Relaxed structures from a DFT study of these cases:
- Sn on Ga's site with added F near the interface of amorphous SiO2 on amorphous InGaZnO4 (model 2)
- Sn on Ga's site near the interface of amorphous SiO2 on amorphous InGaZnO4 (model 2)

They can include metastable forms and reference structures, such as a clean host or a free molecule. Learned potentials proposed many of the starting structures, and made any amorphous part.

A periodic cell (Ga20In20O150Si35Zn20), relaxed in r2SCAN:
245
Lattice="11 0 0 0 11 0 0 0 26.7144" pbc="T T T"
O 7.006 1.402 0.118
In 0.011 8.96 0.058
O 3.526 9.008 0.131
In 8.434 5.806 0.155
Zn 9.047 1.088 0.251
O 7.295 3.901 0.477
Zn 10.695 3.473 0.625
O 6.648 6.881 0.669
O 6.764 9.462 0.891
Zn 5.899 0.171 0.994
O 9.759 10.462 1
Ga 2.547 10.464 1.12
Zn 2.645 7.502 1.226
O 9.713 7.685 1.209
Zn 2.3 2.479 1.735
O 3.898 6.167 1.699
O 9.545 2.331 1.827
O 1.477 9.097 1.83
O 4.235 10.993 1.811
O 0.982 3.994 2.045
O 9.021 5.255 2.147
O 1.61 0.769 2.186
In 8.477 9.134 2.204
Zn 10.614 6.489 2.427
Zn 10.545 0.62 2.509
In 7.863 3.38 2.537
In 5.679 6.603 2.532
O 3.505 3.251 2.95
O 1.439 6.76 2.956
In 2.78 5.164 3.193
O 6.598 1.881 3.324
O 7.411 7.606 3.31
O 6.624 4.891 3.458
Ga 4.577 10.178 3.461
O 8.948 10.675 3.551
Ga 1.703 8.485 3.663
O 3.608 8.644 3.742
In 10.954 3.496 3.781
O 6.359 10.104 3.821
Zn 4.788 2.263 3.951
Ga 8.313 5.947 3.982
Zn 1.88 0.73 4.298
O 0.116 1.531 4.299
Ga 7.379 0.574 4.403
O 9.981 6.677 4.353
O 3.837 0.514 4.512
O 9.059 3.985 4.451
O 4.431 6.121 4.451
O 0.954 9.894 4.635
O 1.465 4.557 5.078
Zn 6.987 8.566 5.113
Ga 5.748 4.926 5.176
Zn 10.022 10.864 5.233
O 4.532 3.492 5.542
Ga 3.815 7.574 5.519
O 7.093 6.429 5.551
O 1.909 7.628 5.568
O 8.614 1.221 5.657
In 0.172 6.341 6.009
O 5.141 8.847 6.049
Ga 2.732 3.518 6.061
O 8.337 9.491 6.196
O 6.165 0.846 6.29
O 2.311 1.721 6.295
In 8.987 3.12 6.417
O 6.957 4.088 6.429
Ga 1.082 9.34 6.468
In 4.32 10.938 6.51
O 10.758 8.159 7.035
O 10.992 10.849 6.992
O 9.543 5.25 7.127
Ga 7.693 5.704 7.178
O 4.141 6.613 7.159
Zn 7.854 0.196 7.284
Zn 6.115 2.546 7.293
O 2.692 9.791 7.272
Ga 0.846 1.395 7.415
O 10.818 2.917 7.479
Zn 5.643 7.814 7.684
Ga 9.04 8.567 7.696
O 2.772 4.047 7.826
O 7.575 7.402 8.046
O 8.016 2.149 8.157
Ga 2.998 5.828 8.354
Zn 10.948 4.513 8.547
O 4.365 0.642 8.581
O 1.142 6.044 8.588
Zn 3.273 2.444 8.817
O 8.348 9.949 8.87
O 5.367 3.07 8.995
O 7.192 5.125 9.017
O 1.62 1.307 9.118
In 3.414 9.804 9.229
O 9.835 7.366 9.323
O 5.241 8.779 9.264
Ga 8.585 2.693 9.797
Ga 8.566 6.117 9.766
Ga 0.62 7.462 9.836
O 2.48 7.92 9.84
Ga 5.619 4.653 9.894
O 4.132 5.778 9.852
Zn 9.717 10.569 10.098
O 9.932 1.489 10.207
O 9.474 4.412 10.156
In 5.235 1.4 10.407
In 6.936 9.014 10.395
Ga 0.678 1.973 10.527
O 0.129 9.273 10.658
O 3.644 2.694 10.807
O 1.048 3.768 10.875
O 7.333 2.217 11.116
O 3.425 10.709 11.118
Ga 3.757 7.194 11.153
O 7.988 7.167 11.187
O 6.013 10.743 11.392
Ga 2.751 3.999 11.629
O 5.931 4.84 11.713
O 8.543 9.864 11.659
Zn 10.602 4.72 11.816
O 0.121 6.653 11.769
O 5.414 7.937 11.918
In 1.589 10.136 11.877
O 0.845 1.108 12.14
O 2.972 5.777 12.242
In 9.694 8.217 12.208
O 2.875 8.378 12.44
In 7.556 0.534 12.54
Zn 6.919 3.482 12.625
In 6.769 6.472 12.777
In 4.463 9.772 12.781
Zn 1.512 7.159 13.127
O 2.649 3.474 13.407
O 6.171 1.998 13.547
O 8.1 4.8 13.509
O 0.359 8.912 13.547
O 10.444 3.727 13.583
O 9.042 0.888 13.848
In 0.985 2.194 13.848
O 8.399 7.525 13.838
O 2.396 10.579 13.884
O 5.662 10.617 14.235
In 3.47 5.146 14.252
O 5.315 6.202 14.393
Si 9.208 4.216 14.563
Si 1.154 9.887 14.628
Si 5.613 1.135 14.808
O 2.133 6.591 15.039
O 0.146 0.088 15.06
Si 9.511 0.087 15.141
O 4.129 1.613 15.25
O 8.873 9.622 15.228
Si 8.247 8.159 15.326
O 8.422 3.1 15.423
O 4.075 8.223 15.622
O 1.608 2.578 15.709
O 9.826 5.198 15.715
Si 5.347 7.222 15.684
O 6.66 8.121 15.671
O 1.544 9.024 15.93
O 6.592 1.344 16.095
Si 3.13 2.5 16.14
Si 2.563 7.792 16.081
O 3.861 4.061 16.171
O 9.157 0.833 16.52
Si 8.025 1.976 16.513
O 8.953 7.42 16.565
O 5.17 6.24 16.958
Si 9.389 5.959 17.091
Si 4.666 4.785 17.448
O 2.618 7.436 17.642
O 3.128 2.011 17.661
O 5.921 3.906 17.879
O 8.168 5.215 17.854
O 8.067 2.573 18.007
O 10.558 6.159 18.182
O 0.733 0.808 18.395
Si 7.412 3.947 18.522
O 3.653 4.878 18.673
Si 2 1.794 18.79
Si 2.592 7.911 19.196
O 9.862 9.781 19.241
O 1.389 3.204 19.283
O 2.999 9.457 19.405
Si 10.851 0.058 19.551
Si 10.866 6.554 19.735
O 1.131 7.551 19.754
O 2.895 1.082 19.939
O 7.403 3.975 20.128
O 3.637 7.06 20.069
Si 3.804 5.468 20.187
O 9.929 1.142 20.347
O 9.693 7.433 20.439
O 0.146 5.166 20.537
Si 2.568 10.6 20.489
Si 9.292 8.997 20.596
O 0.971 10.5 20.593
Si 1.266 3.994 20.693
O 5.268 5.269 20.755
O 7.701 9.052 20.952
O 2.671 4.728 21.056
Si 6.503 4.471 21.394
Si 9.39 0.593 21.787
O 0.992 2.859 21.809
O 9.834 9.986 21.817
O 7.767 0.538 21.867
O 3.212 10.464 21.931
O 5.873 3.23 22.213
Si 7.243 10.011 22.214
O 7.333 5.471 22.313
O 5.656 9.847 22.318
O 10.033 1.51 22.941
Si 4.397 10.587 23.002
Si 0.461 2.243 23.202
O 4.881 1.083 23.349
O 9.628 4.982 23.419
O 8.818 7.409 23.37
Si 5.317 2.61 23.586
Si 8.276 5.884 23.561
O 7.872 9.752 23.69
O 1.378 1.183 24.036
O 3.964 3.335 24.169
O 0.463 3.448 24.255
O 0.958 5.965 24.267
O 3.844 9.901 24.344
Si 8.878 8.675 24.384
Si 10.782 4.872 24.523
O 6.485 2.792 24.707
O 3.23 7.321 24.774
O 10.324 9.161 24.835
O 7.599 5.654 24.974
Si 3.989 8.646 25.347
Si 2.079 6.341 25.371
O 5.58 8.35 25.389
Si 1.216 1.23 25.668
Si 3.484 3.487 25.71
O 8.146 8.228 25.782
O 2.78 4.929 25.9
O 10.252 4.888 26.071
O 10.795 1.788 26.213
O 2.395 2.33 26.25
Si 6.407 2.871 26.331
O 1.548 10.772 26.275
Si 6.709 8.247 26.512
O 4.797 3.136 26.638
O 1.317 7.121 26.563

A periodic cell (FGa19In20O150Si35SnZn20, charge +2), relaxed in r2SCAN:
246
Lattice="11 0 0 0 11 0 0 0 26.7144" pbc="T T T"
In 8.381 5.855 0.074
In 0.032 9.038 0.072
Zn 9.051 1.182 0.2
O 7.065 1.518 0.165
O 3.521 9.019 0.204
O 7.226 4.028 0.517
Zn 10.772 3.552 0.573
O 6.712 7.022 0.767
O 6.822 9.622 0.977
O 9.78 10.579 1.042
Ga 2.598 10.5 1.127
Zn 2.666 7.534 1.258
O 9.751 7.845 1.326
Zn 6.068 0.438 1.389
O 3.926 6.147 1.65
Zn 2.442 2.475 1.731
O 4.253 0.052 1.848
O 9.603 2.468 1.82
O 1.434 9.177 1.816
O 1.098 4.008 2.019
O 9.077 5.336 2.082
O 1.63 0.815 2.238
In 8.472 9.211 2.292
Zn 10.693 6.552 2.36
Zn 10.541 0.726 2.457
In 7.849 3.427 2.504
In 5.692 6.617 2.543
O 1.494 6.806 2.895
O 6.555 1.859 3.091
O 3.548 3.2 3.089
In 2.807 5.147 3.141
O 7.447 7.61 3.441
Ga 4.514 10.189 3.484
O 8.893 10.899 3.492
O 6.729 5.036 3.617
Ga 1.61 8.565 3.62
O 3.516 8.657 3.612
In 10.972 3.551 3.701
Ga 8.462 5.962 3.812
O 6.326 10.186 3.86
O 0.05 1.562 4.229
Zn 4.794 2.275 4.231
Zn 1.857 0.835 4.349
O 4.408 6.199 4.35
Ga 7.273 0.727 4.428
O 9.074 3.969 4.377
O 10.08 6.622 4.397
O 3.744 0.467 4.574
O 0.879 9.976 4.619
O 1.453 4.624 5.034
Zn 6.886 8.63 5.112
Zn 9.982 10.921 5.151
Ga 5.695 5.163 5.309
Ga 3.68 7.605 5.392
O 1.782 7.735 5.504
O 4.474 3.728 5.663
O 8.698 9.236 5.702
O 8.527 1.207 5.777
O 5.892 1.435 5.757
O 4.968 8.873 5.867
Ga 2.658 3.626 6.107
In 0.252 6.252 6.107
O 6.619 6.748 6.127
O 2.131 1.845 6.151
In 8.98 3.255 6.391
O 7.018 4.252 6.365
Ga 1.186 9.445 6.435
In 4.551 10.916 6.516
O 10.926 10.869 6.924
O 3.941 6.586 6.998
O 9.518 5.32 7.1
Zn 5.987 2.808 7.194
O 2.744 9.917 7.244
F 6.569 10.291 7.158
Ga 7.71 5.803 7.304
Ga 0.788 1.444 7.399
O 10.754 2.957 7.484
Zn 5.482 7.741 7.491
O 0.04 8.256 7.474
Sn 9.153 8.911 7.543
Zn 7.93 0.599 7.578
O 2.707 4.038 7.895
O 7.914 2.41 8.173
O 1.056 6.027 8.205
Ga 2.951 5.886 8.354
O 8.155 7.427 8.368
O 4.441 0.65 8.54
Zn 0.045 4.431 8.745
Zn 3.322 2.441 8.822
O 8.518 10.226 8.849
O 1.638 1.386 9.037
O 5.342 3.099 8.974
O 7.166 5.263 9.044
O 5.323 8.636 9.117
In 3.504 9.739 9.179
Ga 0.697 7.771 9.294
O 2.57 7.738 9.554
O 4.126 5.72 9.81
Ga 8.691 6.14 9.834
Ga 8.57 2.711 9.874
Ga 5.643 4.662 9.919
O 9.944 1.516 10.137
O 0.473 9.549 10.076
O 9.459 4.375 10.187
O 10.275 7.084 10.204
Zn 9.825 10.579 10.264
In 5.264 1.341 10.43
In 6.879 8.838 10.447
Ga 0.693 1.971 10.492
O 3.642 2.615 10.796
O 1.026 3.805 10.767
O 7.303 2.114 11.106
Ga 3.697 7.079 11.126
O 3.472 10.607 11.057
O 7.86 7.056 11.208
O 6.037 10.611 11.314
Ga 2.73 3.93 11.619
O 8.627 9.685 11.581
O 5.904 4.717 11.738
In 1.563 10.104 11.755
Zn 10.567 4.625 11.942
O 5.317 7.862 11.884
O 0.879 1.089 12.075
O 2.983 5.682 12.231
In 9.636 7.92 12.276
O 2.721 8.265 12.281
In 7.502 0.334 12.559
Zn 6.93 3.372 12.679
O 10.812 6.292 12.789
In 6.689 6.358 12.825
In 4.356 9.644 12.802
Zn 1.479 7.043 13.197
O 0.3 9.043 13.295
O 2.584 3.392 13.374
O 6.125 1.874 13.509
O 8.093 4.715 13.515
O 10.35 3.467 13.619
O 8.981 0.738 13.821
O 8.175 7.535 13.849
O 2.427 10.489 13.798
In 0.95 2.081 13.883
O 5.657 10.507 14.155
In 3.436 5.035 14.278
O 5.255 6.187 14.407
Si 1.119 9.845 14.489
Si 9.178 4.099 14.592
Si 5.593 1.014 14.79
O 0.152 0.07 14.977
O 2.159 6.493 15.076
Si 9.505 10.996 15.132
O 4.121 1.49 15.265
O 8.932 9.509 15.287
O 8.3 3.027 15.432
Si 8.161 8.104 15.368
O 4.016 8.227 15.578
O 1.634 2.499 15.713
O 9.836 5.047 15.748
Si 5.283 7.217 15.702
O 6.586 8.13 15.774
O 1.424 8.904 15.751
O 6.59 1.17 16.064
Si 2.516 7.76 16.055
Si 3.145 2.403 16.166
O 3.878 3.965 16.161
O 9.177 0.788 16.488
Si 7.984 1.872 16.515
O 8.875 7.27 16.527
O 5.074 6.212 16.951
Si 9.384 5.853 17.096
Si 4.64 4.737 17.444
O 2.559 7.524 17.631
O 3.131 1.954 17.696
O 5.905 3.88 17.876
O 8.2 5.085 17.883
O 7.983 2.441 18.019
O 10.533 6.163 18.187
O 0.724 0.794 18.437
Si 7.392 3.849 18.531
O 3.618 4.836 18.66
Si 1.992 1.78 18.827
Si 2.564 7.933 19.204
O 1.377 3.198 19.294
O 9.835 9.796 19.294
O 2.983 9.469 19.464
Si 10.839 0.061 19.599
Si 10.84 6.564 19.739
O 1.108 7.558 19.765
O 2.871 1.092 20.002
O 3.627 7.051 20.02
O 7.376 3.901 20.139
Si 3.788 5.462 20.159
O 9.928 1.155 20.398
O 0.126 5.175 20.542
O 9.674 7.441 20.469
Si 2.548 10.607 20.547
Si 9.272 9.005 20.643
Si 1.253 4.011 20.69
O 5.259 5.264 20.721
O 0.95 10.501 20.651
O 7.682 9.064 21.02
O 2.659 4.743 21.053
Si 6.492 4.479 21.374
Si 9.388 0.607 21.833
O 0.978 2.898 21.832
O 7.763 0.566 21.928
O 9.811 9.993 21.877
O 3.186 10.479 21.998
O 5.861 3.276 22.251
O 7.341 5.507 22.261
Si 7.227 10.044 22.262
O 5.641 9.886 22.388
O 10.04 1.52 22.995
Si 4.377 10.627 23.053
Si 0.456 2.285 23.219
O 4.851 1.129 23.403
O 9.617 5.035 23.425
O 8.816 7.452 23.418
Si 8.254 5.923 23.522
Si 5.301 2.654 23.61
O 7.841 9.786 23.758
O 1.4 1.246 24.065
O 3.955 3.392 24.204
O 0.445 3.495 24.283
O 0.961 6.027 24.289
Si 8.865 8.724 24.419
O 3.835 9.947 24.416
Si 10.781 4.933 24.512
O 6.466 2.849 24.742
O 7.534 5.686 24.926
O 3.263 7.354 24.854
O 10.312 9.231 24.877
Si 2.077 6.388 25.403
Si 4.01 8.694 25.404
O 5.605 8.449 25.496
Si 1.238 1.279 25.684
Si 3.481 3.542 25.735
O 2.746 4.965 25.943
O 8.173 8.266 25.852
O 10.233 4.968 26.07
O 10.817 1.836 26.241
O 2.408 2.37 26.305
O 1.563 10.828 26.317
Si 6.392 2.944 26.355
O 1.308 7.166 26.603
Si 6.746 8.399 26.604
O 4.783 3.191 26.688

A periodic cell (FGa19In20O150Si35SnZn20, charge +2), relaxed in r2SCAN:
246
Lattice="11 0 0 0 11 0 0 0 26.7144" pbc="T T T"
In 8.335 5.692 0.011
O 6.974 1.404 0.149
In 0.034 9.035 0.084
Zn 9.012 1.155 0.185
O 3.561 9.047 0.182
O 7.215 3.901 0.516
Zn 10.707 3.518 0.587
O 6.707 6.872 0.722
O 6.836 9.454 0.945
Zn 5.885 0.119 0.959
O 9.769 10.582 1.045
Ga 2.588 10.531 1.119
Zn 2.694 7.58 1.252
O 9.808 7.884 1.394
O 9.518 2.404 1.736
Zn 2.316 2.572 1.677
O 3.95 6.198 1.653
O 1.454 9.205 1.804
O 4.26 0.028 1.851
O 0.982 4.091 2.028
O 9.062 5.304 2.027
O 1.633 0.862 2.185
Zn 10.744 6.482 2.276
In 8.51 9.234 2.315
Zn 10.562 0.788 2.437
In 7.866 3.402 2.545
In 5.714 6.641 2.55
O 1.519 6.853 2.883
O 3.462 3.279 2.995
In 2.817 5.222 3.153
O 6.567 2.009 3.38
O 7.491 7.609 3.409
Ga 4.588 10.204 3.524
O 8.955 10.947 3.484
O 6.744 5.064 3.61
Ga 1.635 8.603 3.608
O 3.545 8.691 3.596
In 0.024 3.653 3.826
Ga 8.492 5.952 3.76
O 6.411 10.178 3.865
Zn 4.773 2.366 4.026
O 0.107 1.628 4.204
Zn 1.912 0.872 4.296
O 10.171 6.442 4.331
O 9.062 3.926 4.377
O 4.421 6.222 4.376
O 3.855 0.591 4.51
Ga 7.29 0.731 4.497
O 0.969 10.037 4.61
O 1.541 4.649 5.069
Zn 7.007 8.642 5.09
Zn 10.044 10.946 5.121
Ga 5.729 5.178 5.294
Ga 3.682 7.651 5.405
O 1.775 7.769 5.503
O 9.044 9.103 5.508
O 4.564 3.647 5.606
O 8.595 1.174 5.783
O 4.865 9.011 5.87
Ga 2.745 3.616 6.109
In 0.25 6.304 6.134
O 6.648 6.811 6.097
O 6.091 1.122 6.215
O 2.259 1.813 6.201
In 8.974 3.239 6.408
O 7.018 4.293 6.384
Ga 1.151 9.454 6.437
In 4.322 0.03 6.526
O 10.954 10.924 6.887
O 3.973 6.647 7.008
F 7.009 9.598 6.973
O 9.524 5.325 7.097
Zn 5.958 2.859 7.196
Ga 7.723 5.858 7.3
O 2.658 9.965 7.32
Ga 0.833 1.474 7.39
O 10.818 3 7.412
Zn 5.514 7.861 7.441
Zn 7.632 0.612 7.494
O 0.005 8.305 7.5
Sn 9.079 9.013 7.454
O 2.807 4.077 7.876
O 7.935 2.434 8.167
O 1.07 6.046 8.187
Ga 2.97 5.93 8.349
O 8.241 7.459 8.361
O 4.449 0.631 8.6
Zn 10.996 4.476 8.696
O 8.508 10.363 8.773
Zn 3.337 2.486 8.861
O 1.652 1.446 9.045
O 5.352 3.111 9.005
O 7.155 5.334 9.038
O 5.344 8.684 9.112
In 3.51 9.736 9.217
Ga 0.679 7.812 9.283
O 2.562 7.755 9.559
O 4.121 5.739 9.825
Ga 8.708 6.181 9.822
Ga 8.579 2.719 9.859
Ga 5.652 4.699 9.918
O 0.461 9.574 10.092
O 9.964 1.556 10.162
O 9.461 4.399 10.16
O 10.322 7.061 10.249
Zn 9.818 10.617 10.184
In 5.261 1.352 10.472
Ga 0.706 2.007 10.51
In 6.871 8.85 10.469
O 3.643 2.628 10.827
O 1.037 3.836 10.79
O 7.317 2.125 11.105
Ga 3.688 7.089 11.138
O 3.47 10.617 11.091
O 7.872 7.078 11.208
O 6.039 10.621 11.346
O 8.641 9.707 11.536
Ga 2.732 3.951 11.64
O 5.911 4.733 11.738
In 1.552 10.122 11.77
Zn 10.569 4.657 11.921
O 5.313 7.871 11.889
O 0.901 1.114 12.088
O 2.985 5.699 12.253
In 9.645 7.95 12.268
O 2.712 8.275 12.289
In 7.544 0.359 12.532
Zn 6.929 3.382 12.677
O 10.803 6.308 12.813
In 6.697 6.371 12.823
In 4.352 9.652 12.825
Zn 1.476 7.052 13.208
O 0.299 9.055 13.312
O 2.596 3.405 13.395
O 6.138 1.865 13.497
O 8.092 4.73 13.511
O 10.353 3.485 13.605
O 9.007 0.739 13.816
O 8.176 7.561 13.842
O 2.432 10.49 13.814
In 0.95 2.104 13.89
O 5.647 10.501 14.181
In 3.449 5.05 14.291
O 5.267 6.197 14.414
Si 1.125 9.852 14.506
Si 9.181 4.108 14.581
Si 5.598 1.015 14.784
O 0.163 0.078 14.995
Si 9.518 0.002 15.134
O 2.16 6.5 15.079
O 4.128 1.51 15.251
O 8.938 9.519 15.295
O 8.304 3.031 15.413
Si 8.167 8.115 15.367
O 4.021 8.23 15.588
O 1.634 2.504 15.724
O 9.841 5.046 15.744
Si 5.292 7.223 15.71
O 6.596 8.133 15.787
O 1.428 8.908 15.767
O 6.593 1.181 16.058
Si 2.52 7.762 16.062
Si 3.149 2.405 16.163
O 3.874 3.971 16.167
O 9.183 0.799 16.485
Si 7.989 1.88 16.501
O 8.893 7.274 16.516
O 5.077 6.216 16.956
Si 9.389 5.855 17.087
Si 4.642 4.739 17.445
O 2.563 7.508 17.635
O 3.142 1.933 17.688
O 5.907 3.878 17.865
O 8.196 5.098 17.874
O 7.997 2.452 18.003
O 10.54 6.153 18.18
O 0.728 0.779 18.436
Si 7.396 3.853 18.515
O 3.621 4.833 18.661
Si 2.001 1.763 18.819
Si 2.566 7.92 19.206
O 1.391 3.186 19.276
O 9.845 9.774 19.293
O 2.977 9.458 19.456
Si 10.839 0.046 19.596
Si 10.845 6.546 19.733
O 1.111 7.541 19.768
O 2.877 1.076 20
O 3.628 7.043 20.029
O 7.376 3.884 20.121
Si 3.789 5.454 20.161
O 9.914 1.13 20.393
O 0.13 5.153 20.53
O 9.679 7.418 20.466
Si 2.546 10.591 20.543
Si 9.281 8.982 20.64
Si 1.259 3.993 20.674
O 5.26 5.253 20.719
O 0.949 10.496 20.655
O 7.692 9.038 21.015
O 2.66 4.728 21.051
Si 6.503 4.473 21.355
Si 9.391 0.584 21.836
O 0.982 2.866 21.803
O 9.815 9.969 21.879
O 7.769 0.532 21.957
O 3.183 10.44 21.994
O 7.377 5.513 22.201
O 5.887 3.283 22.258
Si 7.237 10.005 22.267
O 5.648 9.866 22.369
O 10.044 1.511 22.986
Si 4.387 10.611 23.029
Si 0.467 2.264 23.196
O 4.836 1.124 23.349
O 9.632 4.977 23.396
O 8.875 7.401 23.402
Si 8.279 5.883 23.481
Si 5.295 2.64 23.592
O 7.832 9.709 23.764
O 1.4 1.215 24.04
O 3.949 3.381 24.185
O 0.492 3.481 24.254
O 0.949 6.023 24.299
Si 8.887 8.664 24.411
O 3.891 9.944 24.415
Si 10.792 4.9 24.491
O 6.444 2.783 24.745
O 3.24 7.359 24.842
O 7.515 5.616 24.856
O 10.307 9.224 24.889
Si 2.068 6.384 25.409
Si 4.027 8.674 25.388
O 5.615 8.361 25.473
Si 1.213 1.263 25.657
Si 3.459 3.529 25.712
O 8.206 8.138 25.828
O 2.754 4.964 25.936
O 10.226 4.921 26.041
O 10.788 1.813 26.202
O 2.365 2.377 26.274
O 1.56 10.818 26.295
Si 6.341 2.856 26.356
O 1.316 7.159 26.62
Si 6.772 8.239 26.561
O 4.744 3.145 26.675

A periodic cell (FGa19In20O150Si35SnZn20, charge +3, net moment 1 μB), relaxed in r2SCAN:
246
Lattice="11 0 0 0 11 0 0 0 26.7144" pbc="T T T"
O 1.399 6.985 0.029
In 0.133 8.983 0.004
Zn 8.956 1.005 0.142
O 6.943 1.231 0.16
O 3.557 9.013 0.203
Zn 10.581 3.349 0.541
O 7.171 3.754 0.489
O 6.709 6.796 0.683
O 9.811 10.466 0.944
O 6.899 9.34 1.016
Zn 5.943 0.009 1.186
Ga 2.643 10.555 1.163
O 10.003 7.688 1.256
Zn 2.756 7.658 1.383
Zn 0.072 6.114 1.548
Zn 2.207 2.677 1.606
O 9.434 2.239 1.674
O 3.976 6.251 1.705
O 1.489 9.195 1.817
O 0.83 4.188 1.925
O 9.048 5.149 1.924
O 4.291 10.873 2.002
O 1.643 0.904 2.113
In 8.715 9.027 2.163
Zn 10.637 0.78 2.382
In 7.852 3.297 2.526
In 5.807 6.635 2.55
O 3.376 3.348 2.923
O 1.512 6.845 2.857
In 2.906 5.292 3.293
O 9.269 10.678 3.326
O 6.495 1.961 3.38
O 7.692 7.52 3.352
O 6.773 5.048 3.58
Ga 8.651 5.844 3.624
Ga 1.563 8.614 3.648
O 3.478 8.63 3.599
Ga 4.593 10.108 3.779
Zn 4.691 2.419 3.911
In 0.044 3.82 3.867
O 6.475 10.16 3.96
Zn 1.909 0.927 4.197
O 0.156 1.762 4.199
O 9.009 3.85 4.338
O 10.38 6.079 4.29
O 4.505 6.301 4.41
O 3.839 0.664 4.498
O 1.023 10.102 4.637
Ga 7.016 0.791 4.705
Zn 7.352 8.617 4.988
Zn 10.062 -0.001 5.067
O 1.659 4.683 5.101
Ga 5.805 5.205 5.265
Ga 3.646 7.724 5.414
O 4.593 3.684 5.543
O 1.708 7.791 5.51
O 9.26 9.015 5.529
O 8.539 1.124 5.707
O 4.674 9.241 5.808
Ga 2.811 3.632 6.147
O 6.703 6.92 6.077
In 0.27 6.314 6.2
O 6.011 1.173 6.321
O 2.344 1.821 6.332
In 8.981 3.241 6.383
O 7.035 4.367 6.41
Ga 1.127 9.498 6.464
In 4.086 0.273 6.576
F 7.102 9.6 6.831
O 10.884 10.945 6.91
O 3.968 6.808 7.027
O 9.537 5.345 7.077
Zn 5.97 2.954 7.252
Ga 7.758 5.95 7.296
Zn 5.548 8.067 7.297
Ga 0.817 1.473 7.417
O 10.845 3.034 7.379
O 2.563 10.052 7.416
Zn 7.591 0.635 7.521
Sn 9.166 9.108 7.48
O 0.055 8.346 7.598
O 2.873 4.161 7.887
O 7.968 2.457 8.132
Ga 2.999 6.009 8.349
O 1.081 6.077 8.258
O 8.393 7.505 8.389
O 4.405 0.721 8.643
Zn 0.039 4.463 8.722
O 8.43 10.38 8.806
Zn 3.277 2.549 8.899
O 5.384 3.183 9.05
O 7.148 5.447 9.028
O 5.392 8.786 9.03
O 1.604 1.455 9.08
In 3.557 9.796 9.23
Ga 0.705 7.849 9.349
O 2.569 7.84 9.603
Ga 8.534 2.763 9.842
O 4.133 5.83 9.829
Ga 5.654 4.782 9.907
Ga 8.693 6.224 9.855
O 9.928 1.617 10.172
O 9.418 4.439 10.16
O 0.317 9.548 10.229
Zn 9.749 10.705 10.221
O 10.383 7.029 10.393
In 6.857 8.948 10.44
In 5.242 1.471 10.476
Ga 0.68 2.023 10.534
O 0.988 3.865 10.773
O 3.588 2.684 10.855
O 7.3 2.192 11.12
O 3.427 10.665 11.103
Ga 3.688 7.142 11.152
O 7.886 7.183 11.216
O 5.991 10.707 11.329
O 8.572 9.812 11.572
Ga 2.68 4.003 11.65
O 5.918 4.823 11.728
In 1.535 10.163 11.788
Zn 10.467 4.553 11.907
O 5.316 7.946 11.871
O 0.836 1.136 12.117
O 2.949 5.754 12.254
In 9.587 8.111 12.298
O 2.721 8.331 12.305
In 7.462 0.438 12.57
O 10.826 6.353 12.562
Zn 6.899 3.456 12.67
In 6.684 6.446 12.819
In 4.345 9.726 12.81
Zn 1.494 7.116 13.195
O 2.51 3.476 13.406
O 0.296 8.995 13.368
O 6.09 1.962 13.514
O 8.094 4.778 13.494
O 10.343 3.546 13.622
O 8.971 0.791 13.815
O 2.387 10.519 13.825
In 0.928 2.121 13.917
O 8.218 7.549 13.867
O 5.645 10.581 14.16
In 3.418 5.081 14.304
O 5.237 6.226 14.399
Si 1.101 9.869 14.539
Si 9.148 4.151 14.592
Si 5.563 1.088 14.792
O 0.119 0.091 14.979
O 2.1 6.551 15.044
Si 9.475 0.039 15.126
O 4.082 1.551 15.246
O 8.894 9.554 15.265
O 8.288 3.069 15.419
Si 8.152 8.14 15.385
O 3.989 8.242 15.598
O 9.805 5.123 15.724
Si 5.263 7.239 15.709
O 1.59 2.514 15.754
O 6.57 8.15 15.752
O 1.416 8.956 15.817
O 6.56 1.239 16.062
Si 2.487 7.781 16.074
Si 3.108 2.429 16.185
O 3.822 4.003 16.179
O 9.149 0.821 16.482
Si 7.967 1.913 16.506
O 8.87 7.332 16.559
O 5.055 6.23 16.951
Si 9.367 5.896 17.101
Si 4.626 4.753 17.449
O 2.531 7.458 17.631
O 3.133 1.936 17.7
O 5.906 3.888 17.81
O 8.177 5.128 17.873
O 8 2.479 18.004
O 10.537 6.158 18.176
O 0.722 0.77 18.442
Si 7.376 3.874 18.501
O 3.643 4.818 18.694
Si 1.997 1.747 18.835
Si 2.556 7.891 19.202
O 1.392 3.171 19.292
O 9.84 9.756 19.284
O 2.949 9.438 19.413
Si 10.83 0.031 19.596
Si 10.836 6.526 19.74
O 1.115 7.502 19.788
O 2.875 1.046 20.006
O 3.639 7.038 20.023
O 7.327 3.881 20.1
Si 3.781 5.449 20.195
O 9.898 1.112 20.391
O 0.096 5.123 20.526
O 9.672 7.402 20.464
Si 2.536 10.555 20.527
Si 9.274 8.965 20.631
Si 1.24 3.98 20.685
O 0.939 10.477 20.653
O 5.229 5.241 20.805
O 7.686 9.009 21.009
O 2.626 4.741 21.064
Si 6.496 4.445 21.369
Si 9.368 0.562 21.83
O 0.97 2.855 21.818
O 9.805 9.951 21.87
O 7.746 0.499 21.956
O 3.186 10.349 21.965
O 7.427 5.465 22.174
O 5.921 3.234 22.271
Si 7.236 9.963 22.27
O 5.653 9.778 22.397
O 10.02 1.489 22.983
Si 4.376 10.528 23.014
Si 0.453 2.22 23.194
O 4.817 1.05 23.299
O 9.679 4.966 23.42
O 8.878 7.37 23.387
Si 8.306 5.848 23.46
Si 5.311 2.548 23.572
O 7.856 9.685 23.763
O 1.382 1.143 24.014
O 3.97 3.296 24.175
O 0.49 3.416 24.283
O 1.012 5.95 24.38
Si 8.904 8.629 24.398
O 3.859 9.873 24.404
Si 10.826 4.851 24.518
O 6.448 2.634 24.744
O 7.502 5.559 24.809
O 10.344 9.169 24.847
O 3.273 7.289 24.92
Si 4.041 8.637 25.408
Si 2.153 6.265 25.481
O 5.633 8.37 25.499
Si 1.2 1.171 25.63
Si 3.478 3.4 25.699
O 8.226 8.112 25.821
O 2.845 4.858 25.983
O 10.246 4.876 26.072
O 10.754 1.68 26.163
O 2.321 2.313 26.243
O 1.601 10.744 26.294
Si 6.32 2.672 26.351
Si 6.802 8.194 26.562
O 4.725 2.947 26.672
In 8.263 5.538 26.678
